Relaxed structures: Pnma MoO3(100) on Fm-3m Ar(110)

4 cells of MoO3(100) on 3 of Ar(110), with [010] along [1-10]; the film is strained by −0.5% and −0.7% in the plane and +1.1% along its normal. The learned potential PET-MAD placed the film on the substrate, for up to three pairs of terminations. DFT then relaxed up to 6 Å on each side of the interface, with the rest of the substrate held and the rest of the film rigid, and the same atoms of each slab alone.

The interface (30 Ar, 24 Mo and 72 O atoms), relaxed in r2SCAN+rVV10:
126
Lattice="3.6603 0 0 0 15.5294 0 0 0 53.76" pbc="T T F"
Ar 1.814 2.585 7.225
Ar 1.814 7.762 7.225
Ar 1.814 12.938 7.225
Ar 3.651 5.165 9.15
Ar 3.651 10.342 9.15
Ar 3.651 15.518 9.15
Ar 1.82 2.585 11.061
Ar 1.82 7.761 11.061
Ar 1.82 12.938 11.061
Ar 0 0 13.058
Ar 0 5.177 13.058
Ar 0 10.353 13.058
Ar 1.83 2.588 14.888
Ar 1.83 7.765 14.888
Ar 1.83 12.941 14.888
Ar 0 0 16.718
Ar 0 5.177 16.718
Ar 0 10.353 16.718
Ar 1.83 2.588 18.549
Ar 1.83 7.765 18.549
Ar 1.83 12.941 18.549
Ar 3.589 0.004 20.332
Ar 3.621 5.183 20.44
Ar 3.646 10.347 20.383
Ar 1.71 2.493 22.156
Ar 1.713 13.169 22.3
Ar 1.721 7.653 22.471
Ar 3.49 10.537 23.873
Ar 3.489 4.735 24.206
Ar 3.498 0.258 24.355
O 1.631 2.315 26.37
O 1.632 6.224 26.397
O 1.632 10.03 26.416
O 1.631 13.905 26.387
Mo 1.629 2.451 28.03
Mo 1.629 14.089 28.043
Mo 1.63 6.335 28.059
Mo 1.63 10.207 28.073
O 1.629 0.3 28.248
O 1.629 4.186 28.271
O 1.629 8.065 28.325
O 1.629 11.944 28.29
O 3.459 2.156 28.578
O 3.459 6.034 28.6
O 3.459 9.917 28.617
O 3.459 13.803 28.593
O 1.628 2.167 30.437
O 1.629 6.047 30.448
O 1.629 13.819 30.44
O 1.629 9.936 30.451
O 3.459 0.144 30.745
O 3.459 4.022 30.747
O 3.459 11.792 30.749
O 3.459 7.905 30.752
Mo 3.458 1.875 30.984
Mo 3.459 5.753 30.986
Mo 3.459 9.636 30.987
Mo 3.459 13.522 30.985
O 3.458 2.026 32.648
O 3.458 5.908 32.648
O 3.458 9.791 32.648
O 3.458 13.673 32.648
O 1.633 0.086 33.266
O 1.633 3.969 33.266
O 1.633 7.851 33.266
O 1.633 11.733 33.266
Mo 1.634 3.831 34.934
Mo 1.634 7.713 34.934
Mo 1.634 11.596 34.934
Mo 1.634 15.478 34.934
O 1.636 2.104 35.174
O 1.636 5.987 35.174
O 1.636 9.869 35.174
O 1.636 13.751 35.174
O 3.464 0.256 35.475
O 3.464 4.138 35.475
O 3.464 8.021 35.475
O 3.464 11.903 35.475
O 1.629 0.218 37.314
O 1.629 4.101 37.314
O 1.629 7.983 37.314
O 1.629 11.865 37.314
O 3.458 2.25 37.621
O 3.458 6.133 37.621
O 3.458 10.015 37.621
O 3.458 13.897 37.621
Mo 3.46 0.524 37.856
Mo 3.46 4.406 37.856
Mo 3.46 8.289 37.856
Mo 3.46 12.171 37.856
O 3.459 0.379 39.525
O 3.459 4.261 39.525
O 3.459 8.144 39.525
O 3.459 12.026 39.525
O 1.631 2.317 40.148
O 1.631 6.2 40.148
O 1.631 10.082 40.148
O 1.631 13.965 40.148
Mo 1.628 2.462 41.814
Mo 1.628 6.344 41.814
Mo 1.628 10.226 41.814
Mo 1.628 14.109 41.814
O 1.625 0.308 42.053
O 1.625 4.19 42.053
O 1.625 8.073 42.053
O 1.625 11.955 42.053
O 3.455 2.164 42.355
O 3.455 6.047 42.355
O 3.455 9.929 42.355
O 3.455 13.812 42.355
O 1.625 2.19 44.205
O 1.625 6.073 44.205
O 1.625 9.955 44.205
O 1.625 13.837 44.205
O 3.456 0.163 44.531
O 3.456 4.045 44.531
O 3.456 7.928 44.531
O 3.456 11.81 44.531
Mo 3.454 1.899 44.76
Mo 3.454 5.781 44.76
Mo 3.454 9.663 44.76
Mo 3.454 13.546 44.76
O 3.454 2.059 46.417
O 3.454 5.942 46.417
O 3.454 9.824 46.417
O 3.454 13.707 46.417

The strained slab of Pnma MoO3(100) alone (24 Mo and 72 O atoms), relaxed in r2SCAN+rVV10:
96
Lattice="3.6603 0 0 0 15.5294 0 0 0 33.6" pbc="T T F"
O 1.618 2.273 6.846
O 1.616 6.155 6.846
O 1.618 10.04 6.846
O 1.62 13.919 6.846
Mo 1.617 2.43 8.505
Mo 1.616 6.312 8.505
Mo 1.618 10.194 8.505
Mo 1.62 14.077 8.505
O 1.621 0.284 8.737
O 1.618 4.166 8.737
O 1.617 8.048 8.737
O 1.619 11.931 8.735
O 3.448 2.138 9.05
O 3.446 6.02 9.05
O 3.449 9.902 9.05
O 3.451 13.785 9.05
O 1.621 2.147 10.895
O 1.622 6.029 10.895
O 1.621 9.912 10.895
O 1.62 13.795 10.895
O 3.451 0.121 11.199
O 3.452 4.003 11.199
O 3.451 7.885 11.199
O 3.45 11.768 11.199
Mo 3.452 1.852 11.438
Mo 3.453 5.734 11.438
Mo 3.452 9.617 11.438
Mo 3.451 13.499 11.438
O 3.451 2.006 13.1
O 3.451 5.889 13.1
O 3.451 9.771 13.1
O 3.451 13.654 13.1
O 1.625 0.067 13.718
O 1.625 3.949 13.718
O 1.625 7.832 13.718
O 1.625 11.714 13.718
Mo 1.626 3.812 15.386
Mo 1.626 7.694 15.386
Mo 1.626 11.576 15.386
Mo 1.626 15.459 15.386
O 1.629 2.085 15.626
O 1.629 5.967 15.626
O 1.629 9.85 15.626
O 1.629 13.732 15.626
O 3.457 0.237 15.927
O 3.457 4.119 15.927
O 3.457 8.001 15.927
O 3.457 11.884 15.927
O 1.621 0.199 17.766
O 1.621 4.081 17.766
O 1.621 7.964 17.766
O 1.621 11.846 17.766
O 3.451 2.231 18.073
O 3.451 6.113 18.073
O 3.451 9.996 18.073
O 3.451 13.878 18.073
Mo 3.453 0.504 18.308
Mo 3.453 4.387 18.308
Mo 3.453 8.269 18.308
Mo 3.453 12.152 18.308
O 3.451 0.359 19.977
O 3.451 4.242 19.977
O 3.451 8.124 19.977
O 3.451 12.007 19.977
O 1.623 2.298 20.601
O 1.623 6.18 20.601
O 1.623 10.063 20.601
O 1.623 13.945 20.601
Mo 1.621 2.442 22.266
Mo 1.621 6.325 22.266
Mo 1.621 10.207 22.266
Mo 1.621 14.089 22.266
O 1.617 0.289 22.505
O 1.617 4.171 22.505
O 1.617 8.053 22.505
O 1.617 11.936 22.505
O 3.448 2.145 22.807
O 3.448 6.027 22.807
O 3.448 9.91 22.807
O 3.448 13.792 22.807
O 1.618 2.171 24.657
O 1.618 6.053 24.657
O 1.618 9.936 24.657
O 1.618 13.818 24.657
O 3.449 0.144 24.983
O 3.449 4.026 24.983
O 3.449 7.908 24.983
O 3.449 11.791 24.983
Mo 3.447 1.879 25.212
Mo 3.447 5.762 25.212
Mo 3.447 9.644 25.212
Mo 3.447 13.526 25.212
O 3.446 2.04 26.869
O 3.446 5.922 26.869
O 3.446 9.805 26.869
O 3.446 13.687 26.869
